Relaxed crystal structures

K2Co2O5 (Fdd2), relaxed in r2SCAN+U:
{"group": "Fdd2", "cell": {"a": 18.906, "b": 9.48, "c": 6.332}, "sites": [["Co", "16b", 0.0815, -0.0142, 0], ["K", "16b", 0.0304, 0.8362, 0.4967], ["O", "8a", 0, 0, 0.1521], ["O", "16b", 0.1512, 0.0578, 0.1633], ["O", "16b", 0.0717, 0.0897, 0.7807]]}

NaCo2TeO6 (Fdd2), relaxed in r2SCAN+U:
{"group": "Fdd2", "cell": {"a": 6.103, "b": 8.591, "c": 17.287}, "sites": [["Co", "8a", 0, 0, 0.9955], ["Co", "8a", 0, 0, 0.1657], ["Te", "8a", 0, 0, 0.3364], ["Na", "8a", 0, 0, 0.6779], ["O", "16b", 0.2261, 0.9764, 0.0879], ["O", "16b", 0.9872, 0.2277, 0.1609], ["O", "16b", 0.953, 0.2389, -0.0015]]}

NaCo2SbO6 (Fdd2), no spin, relaxed in r2SCAN+U:
{"group": "Fdd2", "cell": {"a": 5.91, "b": 8.511, "c": 16.987}, "sites": [["Co", "8a", 0, 0, 0.9955], ["Co", "8a", 0, 0, 0.1636], ["Sb", "8a", 0, 0, 0.3354], ["Na", "8a", 0, 0, 0.6699], ["O", "16b", 0.216, 0.9864, 0.0798], ["O", "16b", 0.9976, 0.2262, 0.1644], ["O", "16b", 0.9655, 0.2252, -0.0047]]}

LiCo2TeO6 (Fdd2), relaxed in r2SCAN+U:
{"group": "Fdd2", "cell": {"a": 5.735, "b": 8.633, "c": 17.237}, "sites": [["Co", "8a", 0, 0, 0.9955], ["Co", "8a", 0, 0, 0.166], ["Te", "8a", 0, 0, 0.3358], ["Li", "8a", 0, 0, 0.6768], ["O", "16b", 0.241, 0.9746, 0.0893], ["O", "16b", 0.9946, 0.2261, 0.1611], ["O", "16b", 0.9691, 0.2396, 0.9978]]}

NaCo2OsO6 (Fdd2), relaxed in r2SCAN+U:
{"group": "Fdd2", "cell": {"a": 6.046, "b": 8.689, "c": 17.044}, "sites": [["Co", "8a", 0, 0, 0.9955], ["Co", "8a", 0, 0, 0.1654], ["Os", "8a", 0, 0, 0.3391], ["Na", "8a", 0, 0, 0.6749], ["O", "16b", 0.222, 0.9769, 0.0872], ["O", "16b", 0.9875, 0.225, 0.1595], ["O", "16b", 0.9508, 0.2375, 1.0004]]}

KCoO2 (I-4), relaxed in r2SCAN+U:
{"group": "I-4", "cell": {"a": 5.694, "c": 7.46}, "sites": [["Co", "2a", 0, 0, 0], ["Co", "2c", 0, 0.5, 0.25], ["K", "2b", 0, 0, 0.5], ["K", "2d", 0, 0.5, 0.75], ["O", "8g", 0.1248, 0.2377, 0.1388]]}

KSrCo2O4 (I-4), relaxed in r2SCAN+U:
{"group": "I-4", "cell": {"a": 5.72, "c": 6.957}, "sites": [["Co", "2a", 0, 0, 0], ["Co", "2c", 0, 0.5, 0.25], ["K", "2b", 0, 0, 0.5], ["Sr", "2d", 0, 0.5, 0.75], ["O", "8g", 0.1617, 0.2514, 0.1331]]}

BaSrCo2O4 (I-4), relaxed in r2SCAN+U:
{"group": "I-4", "cell": {"a": 5.849, "c": 6.99}, "sites": [["Co", "2a", 0, 0, 0], ["Co", "2c", 0, 0.5, 0.25], ["Ba", "2b", 0, 0, 0.5], ["Sr", "2d", 0, 0.5, 0.75], ["O", "8g", 0.1752, 0.2381, 0.1403]]}

BaCoO2 (I-42d), relaxed in r2SCAN+U:
{"group": "I-42d", "cell": {"a": 5.97, "c": 7.001}, "sites": [["Co", "4a", 0, 0, 0], ["Ba", "4b", 0, 0, 0.5], ["O", "8d", 0.1643, 0.25, 0.125]]}

NaBaCo2O4 (I-4), relaxed in r2SCAN+U:
{"group": "I-4", "cell": {"a": 5.591, "c": 7.244}, "sites": [["Co", "2a", 0, 0, 0], ["Co", "2c", 0, 0.5, 0.25], ["Na", "2b", 0, 0, 0.5], ["Ba", "2d", 0, 0.5, 0.75], ["O", "8g", 0.1641, 0.2843, 0.0977]]}
